Relaxed point defects in CaGa2O4 (P21/c)

Each is one defect in a periodic cell, named by the atoms that it adds and removes. Nearby atoms may have rearranged, and its site needn't be the most stable one. Unless it was free, the lattice is the bulk crystal's, which may come from another functional.

Ag in place of one Ca atom (AgCa15Ga32O64, charge +1), loosely relaxed in r2SCAN:
112
Lattice="7.9671 -8.8066 -0.0108 -7.9671 -8.8066 0.0108 -7.0845 0 -10.54" pbc="T T T"
O -4.778 -13.859 -10.112
O -13.607 -8.19 -10.097
O -5.413 -8.156 -10.099
O -4.912 -5.142 -10.114
O -3.27 -10.302 -9.96
O -11.27 -10.279 -9.875
O -6.127 -11.002 -9.82
O -6.104 -2.262 -9.791
Ag -6.839 -15.455 -9.445
Ga -9.589 -9.665 -9.364
Ga -1.625 -9.651 -9.367
Ga -4.887 -9.746 -9.29
Ga -9.147 -12.751 -9.183
Ga -5.776 -12.655 -9.158
Ga -12.924 -9.765 -9.241
Ca -7.183 -6.945 -9.159
Ga -9.043 -3.871 -9.166
Ga -5.808 -3.93 -9.074
Ca -3.528 -6.739 -8.968
O -7.445 -13.577 -8.943
Ca -11.451 -6.73 -8.88
O -7.454 -4.665 -8.654
O -9.47 -8.05 -8.457
O -1.673 -8.099 -8.392
O -2.281 -13.723 -8.257
O -9.069 -11.107 -8.306
O -1.139 -11.056 -8.263
O -2.276 -4.977 -8.188
O -5.676 -15.425 -7.695
O -12.348 -9.228 -7.57
O -4.423 -9.397 -7.535
O -5.478 -6.623 -7.525
O -5.296 -12.412 -7.38
O -5.128 -3.598 -7.359
O -7.151 -8.981 -7.147
O 0.773 -9.166 -7.043
Ca -3.113 -2.306 -6.863
Ca -3.092 -11.119 -6.84
Ga -0.862 -8.352 -6.757
Ga -8.819 -8.315 -6.726
Ga 2.308 -8.265 -6.683
Ca 0.559 -11.416 -6.619
Ca -7.436 -11.228 -6.58
Ga -5.531 -8.257 -6.617
Ga -1.835 -14.176 -6.524
Ga -5.141 -14.01 -6.479
Ga -1.738 -5.401 -6.463
Ga -5.006 -5.21 -6.429
O -3.531 -14.85 -6.093
O -8.649 -6.674 -5.955
O -0.578 -6.719 -5.954
O -3.391 -5.84 -5.799
O -1.191 -12.642 -5.713
O -9.628 -9.602 -5.694
O -1.771 -9.555 -5.668
O -1.15 -3.79 -5.734
O 2.514 -7.996 -4.88
O -5.953 -13.851 -4.834
O -3.703 -12.042 -4.84
O -5.416 -8.008 -4.801
O -5.922 -4.982 -4.83
O -3.686 -2.931 -4.763
O -6.46 -10.912 -4.518
O 1.431 -10.936 -4.495
Ga -2.051 -12.4 -4.091
Ga -2.059 -3.559 -4.133
Ga -5.342 -12.273 -4.039
Ga -5.305 -3.408 -4.047
Ga -9.515 -9.318 -3.877
Ga -1.589 -9.312 -3.874
Ca -7.625 -6.287 -3.933
Ca 0.309 -6.298 -3.859
Ca -3.972 -15.284 -3.802
Ga -6.25 -9.264 -3.754
Ga 1.701 -9.259 -3.814
Ca -3.983 -6.435 -3.709
O -7.911 -8.556 -3.362
O 0.033 -8.612 -3.3
O -1.85 -14.02 -3.161
O -1.939 -5.171 -3.201
O -1.689 -10.975 -2.992
O 5.295 -8.188 -2.964
O -1.605 -2.159 -3.012
O -2.765 -8.231 -2.942
O -4.799 -12.631 -2.312
O 2.105 -6.563 -2.291
O -4.741 -3.858 -2.339
O -5.943 -6.525 -2.235
O 2.442 -9.549 -2.11
O -5.614 -9.568 -2.015
O 0.403 -4.2 -1.901
O 0.419 -12.873 -1.733
Ca -3.582 -10.88 -1.481
Ca 4.442 -10.881 -1.537
Ga -1.266 -4.89 -1.478
Ga -1.217 -13.656 -1.437
Ga 2.048 -13.675 -1.381
Ca 0.142 -10.556 -1.433
Ga 2.025 -4.927 -1.384
Ca 0.087 -1.911 -1.36
Ga 2.584 -7.951 -1.167
Ga -2.256 -7.846 -1.205
Ga 5.825 -7.847 -1.205
Ga -5.513 -7.94 -1.146
O -0.865 -15.355 -0.675
O -1.071 -6.545 -0.708
O -1.681 -9.458 -0.464
O 6.316 -9.46 -0.467
O -3.893 -7.429 -0.451
O 4.209 -7.31 -0.543
O -2.276 -12.559 -0.436
O -2.08 -3.618 -0.438

Ag in place of one Ca atom (AgCa15Ga32O64, charge +3), loosely relaxed in r2SCAN:
112
Lattice="7.9671 -8.8066 -0.0108 -7.9671 -8.8066 0.0108 -7.0845 0 -10.54" pbc="T T T"
O -11.222 -9.621 -10.476
O -5.297 -14.028 -10.08
O -3.3 -10.121 -10.131
O -5.088 -5.198 -10.055
O -5.475 -8.13 -10.028
O -13.194 -8.011 -9.903
O -10.161 -7.041 -9.932
O -6.09 -11.079 -9.793
O -5.85 -2.241 -9.816
Ga -9.489 -9.599 -9.672
Ga -1.681 -9.661 -9.385
Ga -4.914 -9.759 -9.342
Ca -7.172 -15.613 -9.164
Ga -9.117 -12.646 -9.209
Ga -12.739 -9.716 -9.238
Ga -9.241 -3.935 -9.197
Ca -7.132 -6.799 -9.131
Ga -5.861 -12.694 -8.991
O -9.412 -7.799 -9.005
Ca -3.561 -6.725 -9.017
Ga -5.854 -3.899 -9.009
Ag -11.761 -6.659 -8.843
O -7.574 -4.537 -8.659
O -7.551 -13.291 -8.453
O -9.401 -10.941 -8.459
O -1.518 -8.029 -8.506
O -1.328 -11.111 -8.291
O -2.333 -4.913 -8.312
O -2.518 -13.801 -8.245
O -4.347 -9.382 -7.616
O -5.41 -15.419 -7.502
O -12.26 -9.382 -7.516
O -5.472 -6.626 -7.488
O -5.139 -12.412 -7.293
O -5.227 -3.613 -7.272
O 0.852 -9.048 -7.239
O -7.152 -9.05 -7.123
Ca -3.171 -11.115 -6.755
Ga -0.8 -8.302 -6.816
Ca -7.427 -11.386 -6.696
Ca 0.463 -11.345 -6.652
Ga -5.479 -8.301 -6.677
Ca -3.125 -2.356 -6.73
Ga -1.864 -14.225 -6.562
Ga 2.438 -8.327 -6.644
Ga -1.734 -5.339 -6.605
Ga -5.008 -5.23 -6.373
Ga -5.006 -13.997 -6.346
O -8.457 -6.55 -6.242
Ga -8.478 -8.343 -6.097
O -0.534 -6.638 -6.098
O -1.636 -9.578 -5.776
O -3.338 -5.796 -5.841
O -1.237 -3.733 -5.781
O -3.408 -14.603 -5.663
O -1.247 -12.662 -5.748
O -9.837 -9.493 -5.718
O -5.245 -8.144 -4.863
O -5.931 -13.773 -4.778
O 2.378 -7.99 -4.837
O -5.816 -5.041 -4.703
O -6.583 -10.93 -4.563
O -3.727 -11.614 -4.532
O 1.367 -10.92 -4.492
O -3.699 -2.858 -4.524
Ga -2.146 -12.499 -4.142
O -8.002 -8.382 -4.108
Ca -7.762 -5.989 -4.051
Ga -2.041 -3.594 -4.112
Ga -5.405 -12.195 -3.959
Ga -1.644 -9.515 -3.979
Ca 0.334 -6.198 -3.989
Ga -9.642 -9.395 -3.889
Ga -6.325 -9.247 -3.885
Ga -5.363 -3.399 -3.947
Ga 1.598 -9.251 -3.759
Ca -3.824 -6.639 -3.783
Ca -4.057 -15.335 -3.588
O -0.149 -8.525 -3.261
O -2.041 -14.082 -3.192
O -1.916 -5.232 -3.237
O -1.455 -11.127 -3.09
O -1.482 -2.189 -3.015
O 5.186 -8.369 -2.902
O -2.773 -8.532 -2.823
O 1.918 -6.588 -2.259
O -4.875 -12.661 -2.235
O 0.41 -13.412 -2.108
O 2.901 -12.457 -2.143
O 2.268 -9.552 -2.069
O -5.942 -9.541 -2.095
O -5.133 -6.668 -1.882
O 0.325 -4.181 -1.853
Ca -3.433 -10.953 -1.761
Ga -1.299 -8.136 -1.696
Ca 4.412 -10.85 -1.632
Ga -1.296 -13.841 -1.497
Ca 0.33 -11.079 -1.478
Ga -1.317 -4.945 -1.487
Ga 2.059 -13.88 -1.34
Ga 1.916 -4.956 -1.338
Ca 0.106 -1.983 -1.293
Ga 5.7 -7.91 -1.17
Ga 2.442 -7.964 -1.125
Ga -5.207 -8.255 -1.007
O -0.908 -6.614 -0.829
O -1.037 -15.451 -0.688
O 4.08 -7.23 -0.653
O -1.296 -9.588 -0.583
O -2.013 -12.47 -0.501
O -2.286 -3.768 -0.471
O 6.35 -9.489 -0.439

Ag in place of one Ca atom (AgCa15Ga32O64, atomic moments summing to 1 μB), loosely relaxed in r2SCAN:
112
Lattice="7.9671 -8.8066 -0.0108 -7.9671 -8.8066 0.0108 -7.0845 0 -10.54" pbc="T T T"
O -13.692 -8.39 -10.218
O -4.728 -13.939 -10.112
O -5.479 -8.211 -10.078
O -4.994 -5.202 -10.106
O -3.27 -10.23 -9.997
O -11.269 -10.36 -9.944
O -6.051 -11.122 -9.77
O -6.133 -2.311 -9.76
Ga -9.678 -9.594 -9.409
Ga -1.641 -9.615 -9.39
Ga -12.9 -9.79 -9.283
Ga -4.898 -9.788 -9.28
Ag -11.01 -6.394 -9.313
Ga -9.027 -12.634 -9.191
Ca -7.19 -6.956 -9.168
Ga -9.068 -3.824 -9.154
Ca -7.211 -15.803 -9.127
Ga -5.741 -12.79 -9.054
Ga -5.85 -3.965 -9.06
Ca -3.521 -6.686 -9.008
O -7.434 -13.484 -8.769
O -7.522 -4.679 -8.641
O -1.517 -8.006 -8.471
O -9.48 -7.948 -8.505
O -9.093 -10.984 -8.305
O -1.152 -11.002 -8.271
O -2.263 -4.883 -8.271
O -2.349 -13.59 -8.142
O -5.473 -6.636 -7.554
O -5.532 -15.459 -7.528
O -12.399 -9.461 -7.539
O -4.401 -9.406 -7.536
O -5.153 -12.457 -7.318
O -5.168 -3.654 -7.346
O -7.17 -8.992 -7.211
O 0.809 -9.04 -7.139
Ca -3.095 -2.368 -6.888
Ca -3.104 -11.165 -6.798
Ga -8.829 -8.304 -6.758
Ca -7.364 -11.303 -6.701
Ca 0.603 -11.319 -6.672
Ga -5.552 -8.272 -6.658
Ga -0.846 -8.324 -6.741
Ga 2.449 -8.285 -6.665
Ga -1.733 -5.344 -6.55
Ga -1.774 -14.156 -6.45
Ga -5.015 -14.095 -6.432
Ga -5.016 -5.248 -6.421
O -0.557 -6.649 -6.053
O -8.542 -6.657 -6.007
O -3.362 -5.869 -5.874
O -1.134 -3.767 -5.761
O -3.385 -14.596 -5.724
O -1.153 -12.562 -5.717
O -9.68 -9.546 -5.719
O -1.764 -9.523 -5.704
O -5.892 -13.835 -4.8
O -5.44 -8.006 -4.847
O 2.595 -8.04 -4.843
O -5.873 -5.032 -4.789
O -3.665 -2.976 -4.769
O -3.662 -11.695 -4.641
O -6.478 -10.935 -4.594
O 1.473 -10.937 -4.547
Ga -2.025 -12.364 -4.089
Ga -2.024 -3.553 -4.144
Ga -5.311 -12.246 -4.043
Ca 0.322 -6.264 -3.95
Ga -5.293 -3.42 -4.049
Ga -9.521 -9.321 -3.902
Ga -1.564 -9.325 -3.897
Ca -7.6 -6.306 -3.898
Ga -6.251 -9.296 -3.816
Ga 1.699 -9.267 -3.815
Ca -3.964 -6.462 -3.766
Ca -4.007 -15.257 -3.658
O -7.908 -8.572 -3.377
O 0.038 -8.531 -3.438
O -1.865 -13.982 -3.185
O -1.908 -5.17 -3.215
O -1.554 -10.954 -2.984
O 5.237 -8.253 -2.991
O -2.745 -8.235 -2.965
O -1.585 -2.157 -3.015
O -4.805 -12.703 -2.303
O 1.963 -6.575 -2.258
O -4.735 -3.846 -2.329
O -5.844 -6.574 -2.232
O -5.571 -9.615 -2.111
O 2.354 -9.581 -2.084
O 0.455 -12.973 -1.792
O 0.365 -4.1 -1.817
Ca -3.558 -10.907 -1.561
Ca 4.435 -10.838 -1.569
Ga -1.218 -13.698 -1.451
Ga -1.288 -4.842 -1.477
Ga 2.083 -13.72 -1.388
Ga 1.955 -4.926 -1.376
Ca 0.123 -10.693 -1.328
Ga 5.757 -7.826 -1.26
Ca 0.142 -1.78 -1.329
Ga 2.477 -7.972 -1.155
Ga -2.198 -7.863 -1.248
Ga -5.556 -8.025 -1.13
O -1 -15.364 -0.73
O -1.129 -6.499 -0.688
O 4.116 -7.304 -0.602
O -2.11 -12.433 -0.464
O 6.286 -9.434 -0.49
O -1.62 -9.427 -0.446
O -3.876 -7.65 -0.434
O -2.22 -3.664 -0.417

Ag in place of one Ca atom (AgCa15Ga32O64, charge +2, atomic moments summing to 0.9 μB), loosely relaxed in r2SCAN:
112
Lattice="7.9671 -8.8066 -0.0108 -7.9671 -8.8066 0.0108 -7.0845 0 -10.54" pbc="T T T"
O -11.313 -9.517 -10.446
O -5.29 -14.079 -10.064
O -5.007 -5.212 -10.086
O -3.244 -10.257 -10.033
O -13.586 -8.202 -10.05
O -5.47 -8.168 -10.028
O -6.069 -11.106 -9.839
O -9.983 -6.985 -9.832
O -5.819 -2.332 -9.838
Ga -9.586 -9.538 -9.64
Ga -4.887 -9.795 -9.36
Ga -1.623 -9.637 -9.387
Ca -7.206 -15.611 -9.158
Ga -9.167 -12.633 -9.211
Ga -12.86 -9.696 -9.243
Ga -9.132 -3.863 -9.192
Ca -7.164 -6.855 -9.109
Ga -5.877 -12.716 -9.012
Ca -3.555 -6.754 -8.99
Ga -5.805 -3.958 -9.004
O -9.346 -7.85 -8.839
Ag -11.733 -6.618 -8.806
O -7.517 -4.598 -8.672
O -7.585 -13.267 -8.487
O -9.464 -10.931 -8.469
O -1.491 -8.009 -8.497
O -1.132 -11.03 -8.289
O -2.341 -4.928 -8.289
O -2.481 -13.489 -8.188
O -4.333 -9.404 -7.631
O -5.524 -15.436 -7.464
O -12.316 -9.377 -7.534
O -5.459 -6.649 -7.482
O -5.189 -12.423 -7.31
O -5.205 -3.641 -7.258
O -7.134 -9.07 -7.118
O 0.832 -9.093 -7.137
Ca -3.137 -11.198 -6.894
Ga -0.815 -8.323 -6.791
Ca -7.43 -11.392 -6.725
Ga -5.458 -8.334 -6.677
Ca -3.153 -2.329 -6.73
Ga -1.83 -14.183 -6.617
Ca 0.522 -11.355 -6.607
Ga 2.412 -8.306 -6.63
Ga -1.74 -5.345 -6.578
Ga -5.014 -14.019 -6.38
Ga -5.002 -5.256 -6.356
O -8.442 -6.55 -6.314
Ga -8.485 -8.333 -6.136
O -0.564 -6.659 -6.051
O -1.682 -9.601 -5.775
O -3.34 -5.803 -5.804
O -1.239 -3.728 -5.78
O -3.384 -14.612 -5.739
O -9.844 -9.478 -5.727
O -1.095 -12.751 -5.625
O -5.208 -8.168 -4.873
O -5.901 -13.803 -4.776
O 2.407 -8.026 -4.806
O -3.736 -11.666 -4.689
O -5.814 -5.051 -4.687
O -6.586 -10.936 -4.604
O -3.698 -2.859 -4.514
O 1.368 -10.951 -4.419
Ga -2.177 -12.476 -4.149
O -7.992 -8.348 -4.146
Ca -7.841 -5.891 -4.127
Ga -2.033 -3.583 -4.106
Ga -5.389 -12.19 -4.007
Ga -1.654 -9.495 -3.982
Ca 0.355 -6.213 -3.958
Ga -9.624 -9.37 -3.899
Ga -6.331 -9.252 -3.92
Ga -5.344 -3.42 -3.912
Ca -3.864 -6.623 -3.751
Ca -4.044 -15.337 -3.667
Ga 1.609 -9.267 -3.724
O -2.078 -14.058 -3.186
O -0.138 -8.564 -3.231
O -1.919 -5.214 -3.218
O -1.543 -11.102 -3.066
O -1.47 -2.164 -3.026
O 5.207 -8.327 -2.928
O -2.773 -8.475 -2.85
O -4.828 -12.621 -2.278
O 1.994 -6.574 -2.273
O 0.383 -13.347 -2.096
O 2.969 -12.53 -2.128
O -5.927 -9.596 -2.15
O 2.289 -9.565 -2.034
O -5.236 -6.69 -1.898
O 0.393 -4.177 -1.922
Ca -3.489 -10.862 -1.719
Ga -1.353 -8.107 -1.673
Ca 4.436 -10.867 -1.592
Ga -1.332 -13.801 -1.5
Ca 0.256 -11.027 -1.474
Ga -1.238 -4.935 -1.495
Ga 1.984 -4.93 -1.363
Ga 2.015 -13.889 -1.333
Ca 0.105 -1.987 -1.269
Ga 5.714 -7.889 -1.193
Ga 2.441 -7.951 -1.122
Ga -5.417 -8.25 -0.999
O -0.785 -6.609 -0.881
O -1.066 -15.404 -0.69
O -1.397 -9.571 -0.576
O 4.091 -7.312 -0.587
O -2.078 -12.447 -0.501
O 6.331 -9.482 -0.479
O -2.13 -3.701 -0.477

V in place of one Ga atom (Ca16Ga31O64V, charge +2), loosely relaxed in r2SCAN:
112
Lattice="7.9671 -8.8066 -0.0108 -7.9671 -8.8066 0.0108 -7.0845 0 -10.54" pbc="T T T"
O -4.983 -14.001 -10.102
O -5.456 -8.183 -10.071
O -4.979 -5.177 -10.124
O -13.383 -8.145 -9.992
O -3.232 -10.282 -9.942
O -6.066 -11.063 -9.787
O -11.192 -10.337 -9.82
O -6.102 -2.266 -9.805
Ga -12.856 -9.795 -9.382
Ga -9.526 -9.634 -9.351
Ga -1.589 -9.624 -9.411
Ca -7.255 -15.696 -9.287
Ga -4.875 -9.761 -9.28
Ga -9.065 -12.673 -9.17
Ga -9.036 -3.826 -9.155
Ga -5.84 -12.731 -9.087
Ca -7.177 -6.913 -9.143
Ga -5.808 -3.931 -9.068
Ca -11.441 -6.656 -9.01
Ca -3.547 -6.712 -8.99
O -7.479 -13.493 -8.689
O -7.464 -4.621 -8.599
O -1.399 -8.013 -8.478
O -9.487 -8.017 -8.445
O -9.038 -11.039 -8.264
O -1.066 -10.984 -8.269
O -2.297 -13.661 -8.246
O -2.302 -4.901 -8.243
O -4.34 -9.346 -7.552
O -12.472 -9.348 -7.509
O -5.472 -6.632 -7.529
O -5.566 -15.535 -7.402
O -5.166 -12.461 -7.364
O -5.119 -3.609 -7.359
O -7.126 -9.039 -7.135
Ca -3.081 -11.158 -6.894
O 0.854 -9.002 -6.94
Ca -3.043 -2.395 -6.87
Ga -8.784 -8.324 -6.727
Ga -0.952 -8.279 -6.706
V 2.393 -8.3 -6.652
Ca 0.583 -11.487 -6.627
Ca -7.382 -11.309 -6.612
Ga -5.52 -8.271 -6.621
Ga -1.744 -14.186 -6.544
Ga -1.75 -5.345 -6.522
Ga -4.956 -13.966 -6.353
Ga -5.004 -5.227 -6.423
O -3.386 -14.824 -5.955
O -8.511 -6.657 -6.026
O -0.561 -6.647 -6.012
O -1.182 -12.604 -5.751
O -3.371 -5.873 -5.837
O -9.711 -9.551 -5.725
O -1.74 -9.568 -5.711
O -1.169 -3.769 -5.727
O 2.681 -8.229 -4.949
O -5.882 -13.886 -4.768
O -3.726 -11.978 -4.85
O -5.382 -8.061 -4.804
O -5.918 -5.013 -4.825
O -3.715 -2.972 -4.767
O -6.504 -10.953 -4.478
O 1.434 -10.962 -4.536
Ga -2.061 -12.365 -4.141
Ga -2.088 -3.562 -4.123
Ga -5.333 -12.261 -3.99
Ga -5.325 -3.446 -4.022
Ga -9.553 -9.326 -3.909
Ga -1.567 -9.302 -3.899
Ca -7.643 -6.287 -3.904
Ga -6.267 -9.28 -3.757
Ga 1.662 -9.336 -3.76
Ca 0.234 -6.173 -3.844
Ca -3.93 -15.207 -3.704
Ca -3.993 -6.462 -3.715
O 0.061 -8.491 -3.534
O -7.941 -8.574 -3.397
O -1.931 -13.978 -3.223
O -1.967 -5.164 -3.184
O -1.659 -10.951 -3.028
O -2.711 -8.215 -2.967
O 5.199 -8.24 -3.017
O -1.645 -2.155 -3.015
O -4.768 -12.666 -2.275
O -5.95 -6.562 -2.255
O 2.064 -6.592 -2.307
O -4.783 -3.86 -2.294
O 2.351 -9.587 -2.067
O -5.616 -9.575 -2.007
O 0.397 -4.205 -1.963
O 0.393 -12.943 -1.885
Ga -1.268 -13.667 -1.503
Ca -3.551 -10.869 -1.483
Ca 4.413 -10.882 -1.54
Ga -1.272 -4.87 -1.469
Ga 1.989 -13.722 -1.382
Ga 1.996 -4.949 -1.398
Ca 0.072 -1.911 -1.417
Ca 0.07 -10.715 -1.321
Ga 5.757 -7.84 -1.295
Ga -2.207 -7.815 -1.231
Ga 2.502 -7.968 -1.149
Ga -5.487 -7.939 -1.134
O -1.014 -15.34 -0.809
O -1.015 -6.523 -0.72
O -1.663 -9.426 -0.47
O 6.366 -9.398 -0.486
O 4.145 -7.37 -0.546
O -3.84 -7.349 -0.539
O -2.097 -12.416 -0.443
O -2.061 -3.585 -0.428

V in place of one Ga atom (Ca16Ga31O64V, atomic moments summing to 1.8 μB), loosely relaxed in r2SCAN:
112
Lattice="7.9671 -8.8066 -0.0108 -7.9671 -8.8066 0.0108 -7.0845 0 -10.54" pbc="T T T"
O -3.34 -9.771 -10.27
O -4.9 -13.957 -10.111
O -13.421 -8.182 -10.054
O -5.524 -8.145 -10.081
O -5.001 -5.187 -10.064
O -11.221 -10.292 -9.959
O -6.01 -11.092 -9.818
O -6.102 -2.245 -9.767
Ga -9.577 -9.647 -9.391
Ga -1.667 -9.561 -9.449
Ga -12.849 -9.772 -9.279
Ga -4.937 -9.724 -9.284
Ca -7.207 -15.758 -9.161
Ga -9.063 -12.682 -9.165
Ca -7.202 -6.862 -9.161
Ga -9.13 -3.873 -9.179
Ga -5.796 -12.754 -9.06
Ga -5.824 -3.908 -9.059
Ca -11.515 -6.765 -8.976
Ca -3.521 -6.697 -9.011
O -7.461 -13.463 -8.674
O -7.51 -4.556 -8.603
O -9.439 -8.038 -8.466
O -1.498 -7.986 -8.472
O -1.361 -11.011 -8.357
O -2.299 -13.788 -8.256
O -9.092 -11.04 -8.274
O -2.278 -4.938 -8.244
O -4.339 -9.381 -7.576
O -12.324 -9.345 -7.551
O -5.497 -15.448 -7.529
O -5.466 -6.65 -7.529
O -5.155 -12.445 -7.324
O -5.137 -3.623 -7.341
O 0.807 -9.06 -7.184
O -7.108 -9.072 -7.121
Ca -3.135 -11.151 -6.752
Ca -3.094 -2.329 -6.828
Ca 0.525 -11.351 -6.71
Ga -8.77 -8.336 -6.742
Ga -0.843 -8.328 -6.748
Ga 2.41 -8.291 -6.654
Ca -7.389 -11.356 -6.628
Ga -5.507 -8.288 -6.632
Ga -1.769 -14.189 -6.521
Ga -1.743 -5.371 -6.516
Ga -5.034 -14.063 -6.395
Ga -5.015 -5.235 -6.423
O -8.521 -6.664 -6.023
O -0.564 -6.676 -6.003
O -3.391 -14.656 -5.789
O -1.224 -12.575 -5.76
O -3.376 -5.836 -5.814
O -1.178 -3.772 -5.755
O -9.675 -9.55 -5.707
O -1.731 -9.557 -5.715
O -5.918 -13.853 -4.779
O -5.347 -8.079 -4.822
O 2.542 -8.035 -4.848
O -5.901 -5.032 -4.809
O -3.682 -2.917 -4.691
O -3.722 -11.763 -4.649
O 1.453 -10.956 -4.621
O -6.523 -10.964 -4.5
Ga -2.069 -12.4 -4.112
Ga -2.046 -3.581 -4.132
Ga -5.355 -12.277 -3.969
Ga -5.331 -3.431 -4.043
Ga -9.515 -9.34 -3.896
Ga -1.581 -9.347 -3.9
Ca -7.642 -6.269 -3.889
Ca 0.344 -6.341 -3.864
Ga -6.259 -9.294 -3.789
Ga 1.69 -9.307 -3.832
Ca -4 -15.294 -3.652
Ca -3.981 -6.457 -3.701
O 0.031 -8.612 -3.395
O -7.917 -8.544 -3.424
O -1.898 -14.007 -3.197
O -1.918 -5.188 -3.206
O -1.603 -10.992 -3.006
O -2.736 -8.253 -2.97
O -1.551 -2.183 -3.019
O 5.222 -8.313 -2.949
O -4.807 -12.736 -2.255
O -5.932 -6.578 -2.259
O -4.758 -3.904 -2.332
O 2.382 -9.714 -2.163
O 2.042 -6.691 -2.232
O -5.617 -9.606 -2.054
O 0.425 -12.932 -1.886
O 0.407 -4.202 -1.84
Ca 4.44 -10.874 -1.665
Ga -1.225 -13.673 -1.476
Ca -3.555 -10.924 -1.544
Ga -1.277 -4.875 -1.478
Ga 2.012 -13.734 -1.384
Ca 0.139 -10.65 -1.403
Ga 1.993 -5.055 -1.358
Ca 0.136 -1.904 -1.365
Ga 5.839 -7.795 -1.264
Ga -2.205 -7.85 -1.237
V 2.703 -8.154 -1.059
Ga -5.48 -7.983 -1.148
O -0.894 -15.336 -0.777
O -1.064 -6.52 -0.703
O 4.241 -7.101 -0.647
O -1.623 -9.443 -0.474
O 6.399 -9.385 -0.468
O -3.841 -7.386 -0.544
O -2.158 -3.62 -0.451
O -2.124 -12.46 -0.437

V in place of one Ga atom (Ca16Ga31O64V, charge +1, atomic moments summing to 0.9 μB), loosely relaxed in r2SCAN:
112
Lattice="7.9671 -8.8066 -0.0108 -7.9671 -8.8066 0.0108 -7.0845 0 -10.54" pbc="T T T"
O -4.994 -14 -10.104
O -5.456 -8.178 -10.066
O -4.934 -5.16 -10.115
O -13.426 -8.172 -10.048
O -11.218 -10.29 -9.913
O -3.225 -10.292 -9.929
O -6.064 -11.059 -9.8
O -6.093 -2.273 -9.808
Ga -9.57 -9.629 -9.37
Ga -1.577 -9.629 -9.403
Ga -12.869 -9.783 -9.328
Ga -4.871 -9.763 -9.29
Ca -7.219 -15.682 -9.248
Ga -9.088 -12.675 -9.169
Ca -7.199 -6.934 -9.15
Ga -9.043 -3.848 -9.155
Ga -5.831 -12.723 -9.083
Ga -5.808 -3.933 -9.07
Ca -11.48 -6.695 -8.993
Ca -3.541 -6.736 -8.971
O -7.484 -13.445 -8.665
O -7.462 -4.652 -8.642
O -9.473 -8.015 -8.456
O -1.383 -8.024 -8.472
O -2.296 -13.697 -8.253
O -9.1 -11.035 -8.269
O -1.072 -11.008 -8.274
O -2.292 -4.94 -8.246
O -12.374 -9.314 -7.559
O -4.343 -9.332 -7.562
O -5.549 -15.468 -7.513
O -5.487 -6.628 -7.529
O -5.149 -12.439 -7.365
O -5.139 -3.61 -7.349
O -7.135 -9.048 -7.138
Ca -3.077 -11.138 -6.884
O 0.89 -9.055 -6.941
Ca -3.083 -2.348 -6.842
Ga -8.794 -8.329 -6.732
Ga -0.835 -8.314 -6.716
Ca 0.587 -11.413 -6.616
Ca -7.397 -11.332 -6.646
Ga -5.531 -8.272 -6.632
V 2.467 -8.243 -6.614
Ga -1.757 -14.19 -6.539
Ga -1.75 -5.361 -6.517
Ga -4.993 -14.006 -6.412
Ga -5.017 -5.226 -6.419
O -8.524 -6.665 -6.019
O -0.563 -6.657 -5.992
O -3.399 -14.809 -5.938
O -1.18 -12.608 -5.752
O -3.382 -5.857 -5.829
O -1.713 -9.563 -5.712
O -9.708 -9.549 -5.712
O -1.184 -3.767 -5.741
O -5.885 -13.867 -4.8
O -3.712 -11.895 -4.822
O -5.389 -8.05 -4.818
O 2.61 -8.138 -4.835
O -5.913 -5.018 -4.809
O -3.715 -2.956 -4.732
O 1.421 -10.97 -4.491
O -6.51 -10.95 -4.521
Ga -2.06 -12.365 -4.142
Ga -2.077 -3.566 -4.125
Ga -5.332 -12.253 -4.025
Ga -5.329 -3.448 -4.003
Ga -9.547 -9.329 -3.899
Ga -1.568 -9.311 -3.9
Ca -7.651 -6.284 -3.901
Ca 0.278 -6.221 -3.852
Ga -6.27 -9.285 -3.786
Ca -3.958 -15.236 -3.722
Ga 1.671 -9.323 -3.75
Ca -3.992 -6.468 -3.716
O -7.936 -8.572 -3.401
O 0.044 -8.529 -3.43
O -1.942 -13.98 -3.223
O -1.948 -5.172 -3.191
O -1.645 -10.961 -3.022
O -2.733 -8.237 -2.969
O 5.212 -8.241 -3.003
O -1.625 -2.163 -3.013
O -4.778 -12.657 -2.302
O -5.947 -6.572 -2.262
O 2.07 -6.576 -2.28
O -4.787 -3.87 -2.278
O -5.61 -9.585 -2.051
O 2.36 -9.593 -2.045
O 0.382 -12.95 -1.883
O 0.402 -4.189 -1.926
Ga -1.282 -13.668 -1.5
Ca -3.555 -10.865 -1.52
Ca 4.419 -10.884 -1.534
Ga -1.267 -4.873 -1.471
Ga 1.976 -13.738 -1.381
Ca 0.087 -10.693 -1.351
Ga 2.01 -4.928 -1.386
Ca 0.098 -1.895 -1.403
Ga 5.764 -7.84 -1.278
Ga -2.207 -7.825 -1.238
Ga -5.484 -7.964 -1.147
Ga 2.505 -7.967 -1.144
O -1.015 -15.336 -0.792
O -1.013 -6.533 -0.733
O -1.647 -9.424 -0.466
O 6.354 -9.42 -0.496
O -3.843 -7.357 -0.543
O 4.149 -7.389 -0.526
O -2.132 -12.431 -0.442
O -2.09 -3.611 -0.429
